Relaxed surfaces of GaGeRu2 (P4/mmm)

Miller indices refer to the conventional cell with roughly a = 3.0 Å, c = 6.0 Å. A slab's termination, or an adsorbate's site, needn't be the most stable one. Unless it was free, the lattice is the bulk crystal's, which may come from another functional.

A (102) slab (4 Ga, 4 Ge and 8 Ru atoms), relaxed in RPBE:
16
Lattice="3.0446 0 0 0 8.6264 0 0 0 20.9441" pbc="T T F"
Ga 0 4.316 7.124
Ge 0 0.035 7.179
Ru 1.522 2.133 7.297
Ru 1.522 6.528 7.348
Ru 1.522 0.006 9.424
Ga 0 2.176 9.371
Ge 0 6.499 9.368
Ru 1.522 4.352 9.507
Ru 1.522 6.483 11.437
Ru 1.522 2.204 11.52
Ga 0 0.033 11.573
Ge 0 4.337 11.576
Ru 1.522 0.076 13.648
Ru 1.522 4.308 13.596
Ge 0 2.174 13.765
Ga 0 6.52 13.82

A (102) slab with H added as an adsorbate (8 Ga, 8 Ge, 1 H and 16 Ru atoms), relaxed in RPBE with the first 16 atoms held:
33
Lattice="6.0892 0 0 0 8.6264 0 0 0 20.9441" pbc="T T F"
Ge 0 0.035 5.929
Ge 3.045 0.035 5.929
Ga 0 4.316 5.874
Ga 3.045 4.316 5.874
Ru 1.522 2.133 6.047
Ru 4.567 2.133 6.047
Ru 1.522 6.528 6.098
Ru 4.567 6.528 6.098
Ga 0 2.176 8.121
Ga 3.045 2.176 8.121
Ge 0 6.499 8.118
Ge 3.045 6.499 8.118
Ru 1.522 0.006 8.174
Ru 4.567 0.006 8.174
Ru 1.522 4.352 8.257
Ru 4.567 4.352 8.257
Ru 1.522 6.463 10.198
Ru 4.567 6.49 10.188
Ga 0.003 0.036 10.321
Ga 3.042 0.036 10.321
Ru 1.522 2.243 10.294
Ru 4.567 2.198 10.273
Ge 3.059 4.34 10.336
Ge 6.075 4.34 10.336
Ru 4.567 4.308 12.342
Ru 1.522 0.088 12.383
Ru 4.567 0.064 12.402
Ru 1.522 4.324 12.416
Ge 0.003 2.178 12.533
Ge 3.042 2.178 12.533
Ga 0.019 6.52 12.605
Ga 3.025 6.52 12.605
H 1.522 4.582 14.027

A (102) slab with H added as an adsorbate (8 Ga, 8 Ge, 1 H and 16 Ru atoms), relaxed in RPBE with the first 16 atoms held:
33
Lattice="6.0892 0 0 0 8.6264 0 0 0 20.9441" pbc="T T F"
Ge 0 0.035 5.929
Ge 3.045 0.035 5.929
Ga 0 4.316 5.874
Ga 3.045 4.316 5.874
Ru 1.522 2.133 6.047
Ru 4.567 2.133 6.047
Ru 1.522 6.528 6.098
Ru 4.567 6.528 6.098
Ga 0 2.176 8.121
Ga 3.045 2.176 8.121
Ge 0 6.499 8.118
Ge 3.045 6.499 8.118
Ru 1.522 0.006 8.174
Ru 4.567 0.006 8.174
Ru 1.522 4.352 8.257
Ru 4.567 4.352 8.257
Ru 1.52 6.485 10.2
Ru 4.569 6.485 10.2
Ga 0 0.033 10.335
Ga 3.045 0.022 10.337
Ru 1.528 2.193 10.278
Ru 4.561 2.193 10.278
Ge 0 4.321 10.319
Ge 3.045 4.335 10.311
Ru 1.563 4.305 12.34
Ru 4.526 4.305 12.34
Ru 1.483 0.085 12.455
Ru 4.607 0.085 12.455
Ge 0 2.231 12.467
Ga 0 6.418 12.505
Ge 3.045 2.143 12.555
Ga 3.045 6.545 12.638
H 0 8.289 13.472

A (102) slab with CH3 added as an adsorbate (1 C, 8 Ga, 8 Ge, 3 H and 16 Ru atoms), relaxed in RPBE with the first 16 atoms held:
36
Lattice="6.0892 0 0 0 8.6264 0 0 0 20.9441" pbc="T T F"
Ge 0 0.035 5.929
Ge 3.045 0.035 5.929
Ga 0 4.316 5.874
Ga 3.045 4.316 5.874
Ru 1.522 2.133 6.047
Ru 4.567 2.133 6.047
Ru 1.522 6.528 6.098
Ru 4.567 6.528 6.098
Ga 0 2.176 8.121
Ga 3.045 2.176 8.121
Ge 0 6.499 8.118
Ge 3.045 6.499 8.118
Ru 1.522 0.006 8.174
Ru 4.567 0.006 8.174
Ru 1.522 4.352 8.257
Ru 4.567 4.352 8.257
Ru 1.525 6.449 10.205
Ru 4.57 6.482 10.187
Ga 0.004 0.04 10.31
Ga 3.041 0.04 10.31
Ru 4.571 2.214 10.268
Ru 1.525 2.263 10.305
Ge 3.047 4.346 10.356
Ge 6.086 4.347 10.36
Ru 1.522 0.075 12.37
Ru 4.566 0.073 12.385
Ru 4.558 4.312 12.355
Ge 3.044 2.164 12.504
Ge 6.088 2.163 12.503
Ru 1.515 4.322 12.493
Ga 3.045 6.533 12.573
Ga 6.087 6.534 12.572
C 1.481 4.43 14.684
H 2.298 3.816 15.082
H 0.525 4.038 15.053
H 1.603 5.455 15.056
